Relaxed point defects in Sr2ZnS3 (Pnma)

Each is one defect in a periodic cell, named by the atoms that it adds and removes. Nearby atoms may have rearranged, and its site needn't be the most stable one. Unless it was free, the lattice is the bulk crystal's, which may come from another functional.

Au in place of one Zn atom (AuS48Sr32Zn15, charge +1, atomic moments summing to 1.4 μB), loosely relaxed in r2SCAN:
96
Lattice="8.4805 -8.1443 0 8.4805 8.1443 0 0 0 16.4377" pbc="T T T"
Sr 6.429 -5.087 0.691
Sr 6.427 -1.031 0.7
Sr 14.909 -1.027 0.692
Sr 6.426 3.061 0.701
S 9.55 -5.076 1.195
S 9.545 -1.01 1.187
S 9.547 3.047 1.186
S 9.543 7.115 1.194
S 4.293 -3.054 1.632
S 12.774 -3.051 1.631
S 4.301 1.017 1.636
S 12.783 1.019 1.628
Zn 11.64 -5.081 2.199
Zn 3.151 -1.023 2.198
Zn 11.636 -1.011 2.195
Zn 11.637 3.054 2.197
Sr 9.159 -7.126 3.535
Sr 9.155 -3.046 3.532
Sr 9.165 1.018 3.528
Sr 9.155 5.087 3.532
S 6.942 -5.09 3.726
S 6.936 -1.012 3.733
S 15.42 -1.017 3.725
S 6.939 3.051 3.734
S 11.18 -5.082 4.491
S 2.702 -1.023 4.493
S 11.189 -1.018 4.493
S 11.187 3.058 4.494
Sr 4.924 -3.054 4.682
Sr 13.402 -3.054 4.682
Sr 4.909 1.021 4.687
Sr 13.401 1.02 4.682
Zn 7.39 -5.088 6.018
Zn 7.394 -1.008 6.021
Zn 15.869 -1.024 6.016
Zn 7.387 3.045 6.023
S 8.531 -7.13 6.593
S 8.521 -3.046 6.593
S 8.542 1.018 6.577
S 8.52 5.077 6.594
S 5.315 -5.083 7.044
S 5.299 -0.985 7.043
S 13.795 -1.024 7.045
S 5.293 3.022 7.044
Sr 10.649 -5.066 7.487
Sr 2.171 -1.047 7.488
Sr 10.672 -1.006 7.521
Sr 10.673 3.036 7.521
Sr 6.264 -3.009 8.9
Sr 6.394 1.023 8.89
Sr 14.784 1.022 8.899
Sr 6.259 5.04 8.9
S 11.65 -3.059 9.392
S 3.183 1.017 9.375
S 11.669 1.017 9.405
S 11.656 5.091 9.389
S 8.43 -4.956 9.835
S 8.431 -0.987 9.849
S 8.434 3.033 9.849
S 8.423 6.989 9.833
Au 9.428 -7.135 10.387
Zn 9.58 -2.975 10.428
Zn 9.592 1.023 10.424
Zn 9.59 5.012 10.427
Sr 3.56 -1.051 11.745
Sr 3.562 3.081 11.743
Sr 12.054 -1.009 11.753
Sr 12.058 3.039 11.753
S 5.779 -3.054 11.938
S 5.751 1.012 11.922
S 14.289 1.013 11.934
S 5.779 5.087 11.938
S 10.025 -3.054 12.72
S 10.021 1.017 12.721
S 10.025 5.082 12.72
S 1.571 1.017 12.755
Sr 7.789 -5.068 12.925
Sr 7.801 -1.018 12.908
Sr 7.798 3.046 12.908
Sr 7.79 7.097 12.928
Zn 5.326 -3.054 14.238
Zn 5.315 1.013 14.229
Zn 13.824 1.022 14.233
Zn 5.324 5.082 14.238
S 4.172 -1.016 14.797
S 12.686 -1.015 14.798
S 4.17 3.047 14.797
S 12.678 3.053 14.802
S 7.44 -7.13 15.241
S 7.395 1.015 15.245
S 7.409 -3.047 15.253
S 7.408 5.077 15.253
Sr 10.553 1.014 15.748
Sr 10.537 -3.038 15.755
Sr 2.087 1.015 15.83
Sr 10.536 5.085 15.757

Au in place of one Zn atom (AuS48Sr32Zn15, charge +3), relaxed in r2SCAN:
96
Lattice="8.4805 -8.1443 0 8.4805 8.1443 0 0 0 16.4377" pbc="T T T"
Sr 6.466 -5.103 0.685
Sr 6.456 -1.013 0.682
Sr 14.946 -1.01 0.685
Sr 6.454 3.044 0.682
S 9.569 -5.071 1.17
S 1.091 -1.035 1.17
S 9.559 -1.002 1.179
S 9.558 3.04 1.18
S 4.329 -3.073 1.619
S 12.804 -3.04 1.622
S 4.297 1.015 1.628
S 12.813 1.018 1.634
Zn 11.663 -5.055 2.168
Zn 3.185 -1.059 2.168
Zn 11.646 -1.004 2.195
Zn 11.646 3.044 2.191
Sr 9.213 -7.124 3.412
Sr 9.156 -3.031 3.5
Sr 9.165 1.021 3.507
Sr 9.156 5.068 3.5
S 6.924 -1.015 3.722
S 6.924 3.055 3.724
S 7.008 -5.14 3.792
S 15.49 -0.967 3.788
S 11.175 -5.085 4.464
S 2.694 -1.021 4.464
S 11.183 -1.023 4.494
S 11.185 3.063 4.492
Sr 4.93 -3.069 4.624
Sr 13.411 -3.034 4.623
Sr 4.908 1.02 4.641
Sr 13.39 1.019 4.668
Zn 7.349 -0.979 5.997
Zn 7.35 3.02 5.998
Zn 7.344 -5.005 6.074
Zn 7.345 7.034 6.069
S 8.506 -3.002 6.578
S 8.534 1.019 6.566
S 8.511 5.036 6.581
S 8.5 -7.131 6.831
S 5.268 -5.057 7.042
S 13.75 -1.048 7.04
S 5.249 -0.925 7.067
S 5.248 2.965 7.068
Sr 10.715 -4.883 7.33
Sr 2.236 -1.224 7.33
Sr 10.644 -0.993 7.515
Sr 10.645 3.027 7.515
Sr 6.24 -2.977 8.883
Sr 6.536 1.019 8.86
Sr 14.431 1.021 8.947
Sr 6.245 5.018 8.882
Au 9.105 -7.123 9.179
S 11.677 -3.082 9.403
S 3.189 -3.026 9.403
S 11.592 1.018 9.427
S 8.369 -4.915 9.767
S 8.366 6.96 9.771
S 8.445 -1.011 9.866
S 8.444 3.045 9.866
Zn 9.622 -2.993 10.42
Zn 9.611 5.03 10.419
Zn 9.546 1.015 10.485
S 2.303 1.019 10.764
Sr 12.055 -0.98 11.796
S 5.635 1.015 11.822
Sr 12.053 3.013 11.797
S 5.844 -3.124 11.94
Sr 3.657 -1.257 11.92
S 14.303 1.017 11.93
Sr 3.661 3.291 11.922
S 5.845 5.156 11.941
S 10.01 -3.017 12.722
S 1.558 1.018 12.678
S 10.022 1.016 12.748
S 10.009 5.049 12.72
Sr 7.805 -5.06 12.922
Sr 7.791 -1.009 12.915
Sr 7.79 3.042 12.915
Sr 7.807 7.093 12.92
Zn 5.319 1.016 14.173
Zn 13.885 1.015 14.236
Zn 5.383 -3.095 14.279
Zn 5.382 5.133 14.279
S 4.222 -1.04 14.816
S 12.728 -0.993 14.811
S 12.733 3.029 14.809
S 4.227 3.077 14.815
S 7.554 -7.129 15.18
S 7.388 1.016 15.188
S 7.457 -3.056 15.26
S 7.456 5.089 15.26
Sr 10.558 -3.022 15.755
Sr 10.572 1.022 15.757
Sr 10.558 5.058 15.754
Sr 2.176 1.021 15.855

Au in place of one Zn atom (AuS48Sr32Zn15, charge -1), relaxed in r2SCAN:
96
Lattice="8.4805 -8.1443 0 8.4805 8.1443 0 0 0 16.4377" pbc="T T T"
Sr 6.424 -5.099 0.686
Sr 6.426 -1.036 0.688
Sr 14.905 -1.029 0.688
Sr 6.425 3.053 0.69
S 9.55 -5.087 1.201
S 9.564 -1.029 1.176
S 9.561 3.051 1.177
S 9.551 7.111 1.197
S 4.302 -3.058 1.644
S 12.781 -3.058 1.644
S 12.783 1.014 1.641
S 4.308 1.011 1.656
Zn 11.639 -5.093 2.208
Zn 3.157 -1.022 2.211
Zn 11.643 -1.02 2.198
Zn 11.643 3.053 2.197
Sr 9.169 -7.133 3.537
Sr 9.169 -3.061 3.533
Sr 9.171 1.013 3.52
Sr 9.17 5.082 3.532
S 6.944 -5.095 3.719
S 6.952 -1.022 3.712
S 15.426 -1.028 3.719
S 6.951 3.044 3.713
S 11.184 -5.095 4.504
S 2.703 -1.027 4.507
S 11.191 -1.022 4.495
S 11.194 3.044 4.493
Sr 4.925 -3.056 4.699
Sr 13.405 -3.065 4.698
Sr 4.92 1.011 4.705
Sr 13.415 1.01 4.704
Zn 7.401 -5.082 6.019
Zn 7.409 -1.024 6.015
Zn 15.872 -1.043 6.022
Zn 7.41 3.056 6.016
S 8.531 -7.137 6.558
S 8.554 -3.055 6.565
S 8.552 1.012 6.558
S 8.555 5.078 6.563
S 5.324 -5.104 7.042
S 5.325 -1.029 7.008
S 13.796 -1.018 7.044
S 5.325 3.052 7.006
Sr 10.669 -1.019 7.525
Sr 10.672 3.039 7.524
Sr 10.634 -5.141 7.603
Sr 2.152 -0.99 7.606
Sr 6.264 -3.028 8.913
Sr 6.301 1.016 8.897
Sr 14.894 1.009 8.93
Sr 6.261 5.052 8.915
S 11.641 -3.051 9.404
S 3.35 1.009 9.359
S 11.654 1.008 9.403
S 11.643 5.071 9.407
S 8.354 -4.947 9.806
S 8.412 -0.996 9.846
S 8.352 6.974 9.804
S 8.419 3.022 9.851
Au 9.491 -7.142 10.409
Zn 9.544 -3.017 10.416
Zn 9.57 1.009 10.417
Zn 9.545 5.046 10.414
Sr 3.52 -0.977 11.74
Sr 12.047 -1.028 11.748
Sr 3.52 2.998 11.744
Sr 12.045 3.047 11.747
S 5.764 -3.049 11.949
S 14.245 1.009 11.944
S 5.765 5.072 11.947
S 5.792 1.008 11.962
S 10.022 -3.049 12.715
S 10.017 1.01 12.72
S 10.023 5.074 12.713
Sr 7.844 7.15 12.85
Sr 7.845 -5.132 12.853
Sr 7.793 -1.028 12.907
S 1.614 1.008 12.909
Sr 7.793 3.049 12.907
Zn 5.332 -3.065 14.236
Zn 5.325 1.011 14.241
Zn 13.807 1.008 14.239
Zn 5.337 5.092 14.234
S 4.208 -1.031 14.834
S 12.658 -1.027 14.812
S 12.663 3.05 14.809
S 4.216 3.059 14.833
S 7.422 -3.074 15.25
S 7.418 1.009 15.268
S 15.873 1.006 15.269
S 7.424 5.091 15.252
Sr 10.54 -3.078 15.738
Sr 10.54 1.016 15.741
Sr 10.541 5.092 15.737
Sr 2.086 1.019 15.8

Au in place of one Zn atom (AuS48Sr32Zn15, atomic moments summing to 0.7 μB), relaxed in r2SCAN:
96
Lattice="8.4805 -8.1443 0 8.4805 8.1443 0 0 0 16.4377" pbc="T T T"
Sr 6.433 -5.105 0.687
Sr 6.431 -1.03 0.694
Sr 14.913 -1.022 0.688
Sr 6.43 3.046 0.694
S 9.554 -5.089 1.194
S 1.074 -1.031 1.191
S 9.558 -1.025 1.183
S 9.555 3.048 1.184
S 4.305 -3.061 1.64
S 12.784 -3.056 1.64
S 4.299 1.012 1.648
S 12.785 1.014 1.635
Zn 11.639 -5.085 2.205
Zn 3.158 -1.03 2.208
Zn 11.642 -1.018 2.201
Zn 11.641 3.051 2.199
Sr 9.163 -7.131 3.535
Sr 9.163 -3.055 3.534
Sr 9.163 1.013 3.525
Sr 9.164 5.076 3.534
S 6.945 -5.094 3.722
S 6.943 -1.022 3.726
S 15.428 -1.028 3.722
S 6.939 3.046 3.724
S 11.183 -5.092 4.501
S 2.7 -1.028 4.504
S 11.186 -1.02 4.497
S 11.19 3.043 4.497
Sr 4.923 -3.059 4.694
Sr 13.402 -3.059 4.693
Sr 4.917 1.011 4.695
Sr 13.41 1.01 4.691
Zn 7.392 -5.09 6.02
Zn 7.394 -1.012 6.021
Zn 15.863 -1.035 6.023
Zn 7.388 3.039 6.02
S 8.537 -7.137 6.578
S 8.527 -3.049 6.576
S 8.546 1.013 6.578
S 8.524 5.07 6.576
S 5.31 -5.097 7.035
S 5.301 -0.994 7.039
S 13.782 -1.023 7.037
S 5.298 3.018 7.041
Sr 10.633 -5.087 7.539
Sr 2.155 -1.039 7.539
Sr 10.67 -1.027 7.527
Sr 10.673 3.043 7.526
Sr 6.26 -3.028 8.905
Sr 6.367 1.01 8.917
Sr 14.835 1.011 8.909
Sr 6.254 5.057 8.903
S 11.645 -3.065 9.404
S 3.255 1.011 9.395
S 11.661 1.009 9.406
S 11.644 5.083 9.404
S 8.351 -4.972 9.805
S 8.345 6.993 9.803
S 8.433 -1.003 9.858
S 8.429 3.034 9.856
Au 9.498 -7.145 10.415
Zn 9.553 -3.032 10.417
Zn 9.58 1.016 10.423
Zn 9.554 5.057 10.418
Sr 12.052 -1.025 11.75
Sr 3.564 -1.04 11.761
Sr 12.051 3.042 11.75
Sr 3.562 3.058 11.761
S 5.781 -3.061 11.944
S 5.781 1.01 11.949
S 14.27 1.009 11.94
S 5.783 5.077 11.943
S 10.024 -3.056 12.715
S 10.029 1.008 12.723
S 10.024 5.076 12.716
S 1.623 1.009 12.804
Sr 7.821 -5.099 12.882
Sr 7.803 -1.024 12.913
Sr 7.805 3.04 12.914
Sr 7.819 7.115 12.885
Zn 5.333 -3.063 14.239
Zn 5.332 1.011 14.239
Zn 13.825 1.014 14.236
Zn 5.337 5.092 14.238
S 4.198 -1.028 14.818
S 12.679 -1.018 14.808
S 12.68 3.046 14.807
S 4.204 3.055 14.814
S 7.444 -7.137 15.237
S 7.42 -3.068 15.253
S 7.416 1.008 15.261
S 7.421 5.084 15.254
Sr 10.545 -3.064 15.747
Sr 10.548 1.017 15.75
Sr 10.545 5.081 15.749
Sr 2.107 1.017 15.81

Au in place of one Zn atom (AuS48Sr32Zn15, charge +2, atomic moments summing to 0.7 μB), loosely relaxed in r2SCAN:
96
Lattice="8.4805 -8.1443 0 8.4805 8.1443 0 0 0 16.4377" pbc="T T T"
Sr 6.468 -5.107 0.673
Sr 6.453 -1.018 0.691
Sr 14.949 -1.007 0.675
Sr 6.451 3.05 0.693
S 9.568 -5.08 1.178
S 1.092 -1.027 1.18
S 9.559 -1.006 1.186
S 9.56 3.045 1.187
S 4.329 -3.072 1.624
S 12.801 -3.04 1.628
S 4.297 1.015 1.634
S 12.815 1.018 1.637
Zn 11.66 -5.059 2.177
Zn 3.187 -1.055 2.178
Zn 11.649 -1.005 2.196
Zn 11.652 3.046 2.194
Sr 9.204 -7.125 3.458
Sr 9.156 -3.033 3.509
Sr 9.17 1.02 3.516
Sr 9.157 5.071 3.509
S 6.927 -1.009 3.731
S 6.928 3.049 3.735
S 6.989 -5.123 3.763
S 15.47 -0.982 3.761
S 11.183 -5.078 4.47
S 2.703 -1.028 4.47
S 11.183 -1.021 4.495
S 11.184 3.061 4.494
Sr 4.931 -3.07 4.64
Sr 13.413 -3.033 4.64
Sr 4.907 1.02 4.656
Sr 13.393 1.019 4.679
Zn 7.353 -0.985 6.013
Zn 7.354 3.026 6.017
Zn 7.351 -5.017 6.054
Zn 7.348 7.056 6.052
S 8.511 -3.008 6.574
S 8.537 1.019 6.573
S 8.511 5.045 6.575
S 8.51 -7.128 6.69
S 5.274 -5.061 7.038
S 13.753 -1.042 7.037
S 5.255 -0.922 7.074
S 5.254 2.963 7.075
Sr 10.712 -4.894 7.358
Sr 2.235 -1.216 7.357
Sr 10.652 -0.994 7.533
Sr 10.652 3.028 7.532
Sr 6.232 -2.984 8.907
Sr 6.53 1.017 8.89
Sr 6.234 5.029 8.907
Au 9.231 -7.126 9
Sr 14.526 1.019 8.962
S 11.649 -3.083 9.42
S 3.165 -3.028 9.42
S 11.62 1.017 9.429
S 8.274 -4.916 9.812
S 8.278 6.955 9.816
S 8.453 -1.005 9.871
S 8.453 3.037 9.873
Zn 9.562 -3.049 10.418
Zn 9.559 5.079 10.42
Zn 9.56 1.014 10.482
S 2.448 1.019 10.574
Sr 12.037 -0.998 11.789
Sr 12.037 3.031 11.79
Sr 3.645 -1.219 11.925
S 5.704 1.017 11.88
S 14.261 1.017 11.941
Sr 3.647 3.253 11.926
S 5.82 -3.107 11.97
S 5.818 5.141 11.971
S 1.598 1.018 12.482
S 10.008 -3.026 12.731
S 10.009 5.057 12.732
S 10.026 1.016 12.756
Sr 7.809 -5.076 12.863
Sr 7.795 -1.013 12.92
Sr 7.795 3.047 12.921
Sr 7.81 7.108 12.86
Zn 5.329 1.016 14.211
Zn 13.876 1.018 14.238
Zn 5.377 -3.094 14.291
Zn 5.372 5.129 14.292
S 4.214 -1.034 14.839
S 12.719 -0.99 14.828
S 12.72 3.03 14.827
S 4.214 3.07 14.838
S 7.562 -7.13 15.155
S 7.402 1.016 15.222
S 7.454 -3.056 15.27
S 7.45 5.09 15.269
Sr 10.548 -3.029 15.754
Sr 2.155 1.02 15.832
Sr 10.571 1.021 15.764
Sr 10.547 5.066 15.754
